Relaxed structures: Im-3m Ta(100) on Pnma Sr3SiO(010)

5 cells of Ta(100) on 1 of Sr3SiO(010), with [012] along [100]; the film is strained by −3.3% and −3.5% in the plane and +4.7% along its normal. The learned potential PET-MAD placed the film on the substrate, for up to three pairs of terminations. DFT then relaxed up to 6 Å on each side of the interface, with the rest of the substrate held and the rest of the film rigid, and the same atoms of each slab alone.

The interface (O10Si10Sr30Ta35), relaxed in r2SCAN+rVV10:
85
Lattice="7.1072 0 0 0 7.1204 0 0 0 50.4" pbc="T T F"
O 3.628 3.911 6.659
Sr 5.492 5.003 6.859
Sr 2.027 5.37 6.911
Sr 3.47 2.804 8.699
Sr 7.014 0.597 8.971
Si 0.224 3.663 9.035
Si 3.832 6.901 9.003
Sr 5.518 5.107 11.127
Sr 1.991 5.497 11.114
O 0.019 0.048 11.443
O 3.568 3.507 11.51
Sr 5.12 1.578 11.787
Sr 1.601 1.992 11.791
Si 3.437 0.025 13.986
Si 6.99 3.535 13.986
Sr 3.598 3.958 13.986
Sr 0.044 6.723 13.986
Sr 5.154 1.602 16.21
Sr 1.6 1.958 16.21
O 0 0 16.5
O 3.554 3.56 16.5
Sr 5.507 5.162 16.79
Sr 1.954 5.519 16.79
Sr 7.063 0.398 19.015
Sr 3.509 3.163 19.015
Si 0.117 3.585 19.015
Si 3.671 7.096 19.015
Sr 5.507 5.162 21.239
Sr 1.954 5.519 21.239
O 0 0 21.529
O 3.554 3.56 21.529
Sr 5.154 1.602 21.819
Sr 1.6 1.958 21.819
Si 3.437 0.025 24.043
Si 6.99 3.535 24.043
Sr 3.598 3.958 24.043
Sr 0.044 6.723 24.043
Sr 5.182 1.638 26.227
Sr 1.635 1.931 26.217
O 3.551 3.51 26.543
O 0.004 0.046 26.583
Sr 5.466 5.171 26.832
Sr 1.922 5.474 26.844
Si 0.213 3.654 28.848
Si 3.803 6.947 28.899
Sr 6.953 0.664 29.131
Sr 3.377 2.811 29.259
Sr 2.028 5.564 30.937
Sr 5.544 4.923 30.981
O 3.519 3.804 31.552
Ta 3.35 3.55 33.453
Ta 1.936 0.835 33.729
Ta 6.356 2.261 33.707
Ta 4.95 6.813 33.723
Ta 0.47 5.226 33.85
Ta 5.451 4.446 35.239
Ta 2.727 5.817 35.246
Ta 4.114 1.6 35.331
Ta 1.267 3.013 35.325
Ta 6.965 0.189 35.45
Ta 3.383 3.718 37.03
Ta 0.55 5.136 37.041
Ta 1.994 0.864 37.064
Ta 6.225 2.321 37.065
Ta 4.8 6.543 37.051
Ta 6.944 0.146 38.813
Ta 4.101 1.57 38.813
Ta 1.258 2.994 38.813
Ta 5.523 4.418 38.813
Ta 2.68 5.842 38.813
Ta 1.967 0.858 40.553
Ta 6.231 2.282 40.553
Ta 3.389 3.706 40.553
Ta 0.546 5.13 40.553
Ta 4.81 6.555 40.553
Ta 6.941 0.146 42.276
Ta 4.098 1.57 42.276
Ta 1.255 2.994 42.276
Ta 5.52 4.418 42.276
Ta 2.677 5.842 42.276
Ta 1.964 0.857 43.832
Ta 6.229 2.281 43.832
Ta 3.386 3.705 43.832
Ta 0.543 5.129 43.832
Ta 4.807 6.553 43.832

The strained slab of Im-3m Ta(100) alone (Ta35), relaxed in r2SCAN+rVV10:
35
Lattice="7.1072 0 0 0 7.1204 0 0 0 23.04" pbc="T T F"
Ta 1.96 0.875 6.439
Ta 6.224 2.299 6.439
Ta 3.381 3.723 6.439
Ta 0.538 5.147 6.439
Ta 4.803 6.571 6.439
Ta 6.936 0.163 8.024
Ta 4.093 1.587 8.024
Ta 1.25 3.011 8.024
Ta 5.514 4.435 8.024
Ta 2.671 5.859 8.024
Ta 1.961 0.874 9.735
Ta 6.225 2.299 9.735
Ta 3.382 3.723 9.735
Ta 0.54 5.147 9.735
Ta 4.804 6.571 9.735
Ta 6.936 0.163 11.518
Ta 4.093 1.587 11.518
Ta 1.251 3.011 11.518
Ta 5.515 4.435 11.518
Ta 2.672 5.859 11.518
Ta 1.959 0.875 13.258
Ta 6.224 2.299 13.258
Ta 3.381 3.723 13.258
Ta 0.538 5.147 13.258
Ta 4.802 6.571 13.258
Ta 6.933 0.163 14.981
Ta 4.09 1.587 14.981
Ta 1.248 3.011 14.981
Ta 5.512 4.435 14.981
Ta 2.669 5.859 14.981
Ta 1.956 0.873 16.537
Ta 6.221 2.297 16.537
Ta 3.378 3.721 16.537
Ta 0.535 5.145 16.537
Ta 4.799 6.569 16.537
